Relaxed surfaces of Y3CaInZnSe8 (R3m)

Miller indices refer to the conventional cell with roughly a = 8.2 Å, c = 20.1 Å. A slab's termination, or an adsorbate's site, needn't be the most stable one. Unless it was free, the lattice is the bulk crystal's, which may come from another functional.

A (0001) slab (4 Ca, 4 In, 32 Se, 12 Y and 4 Zn atoms), relaxed in r2SCAN+rVV10 with the first 22 atoms held:
56
Lattice="8.1935 0 0 0 14.1916 0 0 0 28.5393" pbc="T T F"
Se 0 0 12.547
Se 1.966 3.595 12.498
Se 6.228 3.595 12.498
Se 0 7.001 12.498
Se 4.097 7.096 12.547
Se 2.131 10.691 12.498
Se 6.063 10.691 12.498
Se 4.097 14.097 12.498
In 4.097 2.365 13.279
In 0 9.461 13.279
Ca 0 4.731 14.27
Ca 4.097 11.826 14.27
Zn 0 0 15.13
Zn 4.097 7.096 15.13
Se 0 2.352 15.915
Se 4.097 2.365 15.921
Se 2.06 5.92 15.915
Se 6.133 5.92 15.915
Se 4.097 9.447 15.915
Se 0 9.461 15.921
Se 2.037 13.016 15.915
Se 6.157 13.016 15.915
Ca 0 14.164 7.732
Se 4.097 4.78 9.146
Se 2.034 1.151 9.18
Se 6.16 1.151 9.18
Se 2.099 8.28 9.158
Se 6.095 8.28 9.158
Se 0 11.839 9.197
Zn 4.097 2.467 9.305
Se 0 4.7 9.406
Zn 0 9.299 9.371
Se 4.097 11.863 9.405
Y 2.078 5.959 10.748
Y 6.115 5.959 10.748
Y 4.097 9.412 10.751
Y 0 2.383 10.867
Y 2.043 12.982 10.862
Y 6.151 12.982 10.862
Y 2.008 3.606 17.477
Y 6.185 3.606 17.477
Y 0 7.064 17.549
Y 4.097 14.143 17.496
Y 2.068 10.618 17.576
Y 6.126 10.618 17.576
In 0 14.005 18.232
In 4.097 7.312 18.538
Se 0 4.702 19.029
Se 4.097 11.85 19.018
Se 2.071 1.219 19.18
Se 6.123 1.219 19.18
Se 4.097 4.691 19.197
Se 1.907 8.33 19.286
Se 6.287 8.33 19.286
Se 0 11.698 19.266
Ca 4.097 2.359 20.622

A (11-20) slab (3 Ca, 3 In, 24 Se, 9 Y and 3 Zn atoms), relaxed in r2SCAN+rVV10:
42
Lattice="8.1362 0 0 -0.1151 11.5464 0 0 0 27.755" pbc="T T F"
Se 6.265 5.849 7.468
Se 6.292 0.528 7.748
Y 6.191 3.271 8.164
In 5.978 7.233 9.592
Se 3.8 8.6 9.56
Ca 4.109 11.411 9.636
Se 0.005 8.742 9.678
Se 4.017 2.813 9.784
Y 7.765 11.45 9.916
Se 0.064 2.808 9.988
Zn 2.092 3.975 10.545
Se 1.941 11.514 11.622
Y 1.972 8.638 11.693
Se 5.988 5.647 11.823
Y 6.002 2.821 11.907
Se 1.992 5.84 11.922
Se 5.902 11.536 11.899
In 1.903 1.232 13.878
Se 3.966 2.94 13.878
Se 8.032 2.903 13.878
Y 4.045 5.897 13.878
Ca 8.018 5.891 13.878
Se 3.928 8.696 13.878
Se 0.058 8.764 13.878
Zn 6.082 9.972 13.878
Y 6.002 2.821 15.848
Se 1.992 5.84 15.833
Se 5.988 5.647 15.932
Se 5.902 11.536 15.856
Y 1.972 8.638 16.062
Se 1.941 11.514 16.133
Zn 2.092 3.975 17.21
Se 0.064 2.808 17.767
Y 7.765 11.45 17.839
Se 4.017 2.813 17.971
Se 0.005 8.742 18.077
Ca 4.109 11.411 18.119
In 5.978 7.233 18.163
Se 3.8 8.6 18.195
Y 6.191 3.271 19.591
Se 6.292 0.528 20.007
Se 6.265 5.849 20.287

A (0001) slab (2 Ca, 2 In, 16 Se, 6 Y and 2 Zn atoms), relaxed in r2SCAN+rVV10 with the first 11 atoms held:
28
Lattice="8.1935 0 0 -4.0968 7.0958 0 0 0 27.549" pbc="T T F"
Se 0 0 12.547
Se -1.966 3.595 12.498
Se 1.966 3.595 12.498
Se 0 7.001 12.498
In 4.097 2.365 13.279
Ca 0 4.731 14.27
Zn 0 0 15.13
Se 0 2.352 15.915
Se 4.097 2.365 15.921
Se -2.06 5.92 15.915
Se 2.06 5.92 15.915
Ca 0 0 7.762
Se 2.028 1.171 9.147
Se 6.165 1.171 9.147
Se 4.097 4.754 9.147
Zn 4.097 2.365 9.263
Se 0 4.731 9.382
Y 0 2.384 10.928
Y -2.032 5.904 10.928
Y 2.032 5.904 10.928
Y -2.018 3.566 17.602
Y 2.018 3.566 17.602
Y 0 7.06 17.602
In 0 0 18.812
Se 0 4.731 19.049
Se 2.172 1.254 19.246
Se 6.022 1.254 19.246
Se 4.097 4.588 19.246

A (01-12) slab (4 Ca, 4 In, 32 Se, 12 Y and 4 Zn atoms), relaxed in r2SCAN+rVV10 with the first 26 atoms held:
56
Lattice="8.1935 0 0 0 16.2724 0 0 0 26.8464" pbc="T T F"
Se 4.097 0.137 11.921
Y 2.098 2.176 11.883
Y 6.096 2.176 11.883
Se 4.097 8.273 11.921
Y 2.098 10.312 11.883
Y 6.096 10.312 11.883
Se 0 0.233 11.97
Se 0 4.153 11.959
Se 4.097 4.166 11.966
Se 0 8.369 11.97
Se 0 12.289 11.959
Se 4.097 12.302 11.966
Zn 4.097 6.172 13.423
Zn 4.097 14.308 13.423
Se 1.966 2.213 14.741
Se 6.228 2.213 14.741
Se 1.966 10.349 14.741
Se 6.228 10.349 14.741
Ca 0 0.111 14.847
Y 0 4.288 14.84
Se 2.06 6.217 14.836
Se 6.133 6.217 14.836
Ca 0 8.247 14.847
Y 0 12.424 14.84
Se 2.06 14.353 14.836
Se 6.133 14.353 14.836
Se 2.093 6.285 8.692
Se 6.101 6.285 8.692
Se 2.047 14.372 8.704
Se 6.147 14.372 8.704
Se 2.206 2.048 9.027
Se 5.987 2.048 9.027
Ca 4.097 4.387 9.133
Ca 4.097 12.23 9.085
Y 4.097 8.319 9.173
Se 2.118 10.229 9.153
Se 6.076 10.229 9.153
Y 4.097 16.118 9.231
Zn 0 1.462 9.505
In 0 6.517 10.124
In 0 14.208 10.227
In 4.097 10.402 16.265
In 4.097 2.267 16.351
Y 2.156 6.378 17.526
Y 6.038 6.378 17.526
Y 2.154 14.333 17.522
Y 6.039 14.333 17.522
Zn 0 2.165 17.585
Se 0 12.611 17.656
Se 0 4.414 17.761
Se 0 8.005 17.802
Se 4.097 0.133 17.872
Se 4.097 8.336 17.916
Se 0 16.212 17.898
Se 4.097 4.289 17.994
Se 4.097 12.387 18.013

A (01-15) slab (3 Ca, 3 In, 24 Se, 9 Y and 3 Zn atoms), relaxed in r2SCAN+rVV10 with the first 18 atoms held:
42
Lattice="8.1935 0 0 4.0968 13.5529 0 0 0 26.9127" pbc="T T F"
Y 2.098 6.62 11.425
Y 6.096 6.62 11.425
Ca 4.097 13.417 11.52
In 8.194 10.869 11.811
Se 8.194 8.341 12.331
Se 4.097 8.448 12.328
Se 2.06 1.706 12.375
Se 6.133 1.706 12.375
Y 8.194 3.449 13.2
Se 1.966 5.37 13.994
Se 6.228 5.37 13.994
Se 4.097 12.145 14.118
Se 8.194 12.16 14.117
Zn 4.097 9.71 14.582
Y 1.999 0.428 14.891
Y 6.195 0.428 14.891
Ca 8.194 7.225 14.986
In 4.097 4.678 15.277
Se 5.952 7.895 8.875
Se 10.435 7.895 8.875
Zn 8.194 8.184 9.153
Y 4.097 9.791 9.953
Se 4.097 4.839 10.54
Se 6.122 11.649 10.469
Se 10.265 11.649 10.469
Se 8.194 4.913 10.805
Zn 4.097 2.865 11.749
Se 8.194 2.143 15.714
Se 4.097 2.123 15.939
Se 6.058 9.204 15.909
Se 10.329 9.204 15.909
Y 8.194 10.891 16.743
Se 8.194 5.982 17.62
Se 6.142 12.745 17.612
Se 10.245 12.745 17.612
Se 4.097 5.83 17.685
In 4.097 11.012 17.655
Y 6.178 7.714 18.238
Y 10.209 7.714 18.238
Ca 4.097 0.913 18.375
Se 8.194 9.476 19.135
Se 4.097 9.309 19.551
